Relaxed point defects in Zr5Al4 (P63/mcm)

Each is one defect in a periodic cell, named by the atoms that it adds and removes. Nearby atoms may have rearranged, and its site needn't be the most stable one. Unless it was free, the lattice is the bulk crystal's, which may come from another functional.

One Zr vacancy (Al24Zr29), relaxed in r2SCAN:
53
Lattice="8.4405 0 -5.794 -4.2203 7.3097 -5.794 4.2203 7.3097 5.794" pbc="T T T"
Al 4.77 7.31 -8.783
Al -1.074 7.31 -7.423
Zr 1.979 7.31 -7.3
Al 6.861 2.73 -7.172
Zr 5.329 5.089 -7.156
Al 7.194 7.31 -7.246
Zr 5.329 9.53 -7.156
Al 6.861 11.89 -7.172
Zr 8.44 4.842 -5.772
Al 4.292 7.31 -5.774
Zr 8.44 9.778 -5.772
Al -3.593 7.31 -5.668
Zr 3.006 5.192 -4.373
Al 1.093 7.31 -4.391
Zr 3.006 9.428 -4.373
Zr 7.225 1.891 -4.345
Al 5.819 4.533 -4.288
Zr 6.618 7.31 -4.285
Al 5.819 10.086 -4.288
Zr 7.225 12.728 -4.345
Al 9.559 7.31 -4.153
Zr 4.205 2.491 -2.878
Zr 8.446 4.778 -2.914
Zr -0.015 4.92 -2.867
Al 4.069 7.31 -2.917
Zr -0.015 9.699 -2.867
Zr 8.446 9.841 -2.914
Zr 4.205 12.129 -2.878
Zr 1.175 2.195 -1.573
Zr 1.175 12.424 -1.573
Al 6.781 2.797 -1.469
Al 2.665 4.664 -1.457
Al 7.561 7.31 -1.541
Al 2.665 9.956 -1.457
Al 6.781 11.822 -1.469
Zr 5.43 5.382 -1.444
Zr 1.612 7.31 -1.43
Zr 5.43 9.238 -1.444
Zr 10.476 7.31 -1.193
Zr 4.19 2.367 -0.071
Zr 4.19 12.253 -0.071
Zr 8.443 4.916 0.01
Al 3.955 7.31 0.045
Zr 8.443 9.704 0.01
Zr 6.481 7.31 1.247
Al 5.742 4.551 1.345
Al 5.742 10.068 1.345
Al 1.552 2.439 1.438
Al 1.552 12.181 1.438
Zr 2.95 5.016 1.491
Zr 2.95 9.604 1.491
Al 9.339 7.31 1.559
Al 4.168 7.31 2.84

One Al vacancy (Al23Zr30), relaxed in r2SCAN:
53
Lattice="8.4405 0 -5.794 -4.2203 7.3097 -5.794 4.2203 7.3097 5.794" pbc="T T T"
Al 4.22 7.31 -8.67
Al 6.874 2.714 -7.271
Al 2.658 4.604 -7.287
Al -1.087 7.31 -7.271
Al 7.345 7.31 -7.287
Al 2.658 10.016 -7.287
Al 6.874 11.906 -7.271
Zr 5.447 5.186 -7.23
Zr 1.768 7.31 -7.23
Zr 5.447 9.434 -7.23
Zr 4.26 2.414 -5.794
Zr -0.04 4.896 -5.794
Al 4.22 7.31 -5.802
Zr 7.267 2.032 -4.429
Zr 3.006 5.206 -4.357
Zr -1.873 7.31 -4.429
Zr 6.65 7.31 -4.357
Zr 3.006 9.414 -4.357
Zr 7.267 12.587 -4.429
Al 5.8 4.574 -4.331
Al 1.061 7.31 -4.331
Al 5.8 10.046 -4.331
Zr 4.22 2.451 -2.897
Zr 0.013 4.881 -2.897
Zr 8.428 4.881 -2.897
Al 4.22 7.31 -2.897
Zr 0.013 9.739 -2.897
Zr 8.428 9.739 -2.897
Zr 4.22 12.168 -2.897
Al 2.641 4.574 -1.463
Al 7.379 7.31 -1.463
Al 2.641 10.046 -1.463
Zr 1.173 2.032 -1.365
Zr 5.435 5.206 -1.437
Zr 1.791 7.31 -1.437
Zr 10.314 7.31 -1.365
Zr 5.435 9.414 -1.437
Zr 1.173 12.587 -1.365
Zr 4.181 2.414 0
Zr 0 4.827 0
Zr 8.48 4.896 0
Al 4.22 7.31 0.008
Zr 0 9.792 0
Zr 2.994 5.186 1.436
Zr 6.673 7.31 1.436
Zr 2.994 9.434 1.436
Al 1.567 2.714 1.477
Al 5.783 4.604 1.493
Al 1.096 7.31 1.493
Al 9.527 7.31 1.477
Al 5.783 10.016 1.493
Al 1.567 11.906 1.477
Al 4.22 7.31 2.875
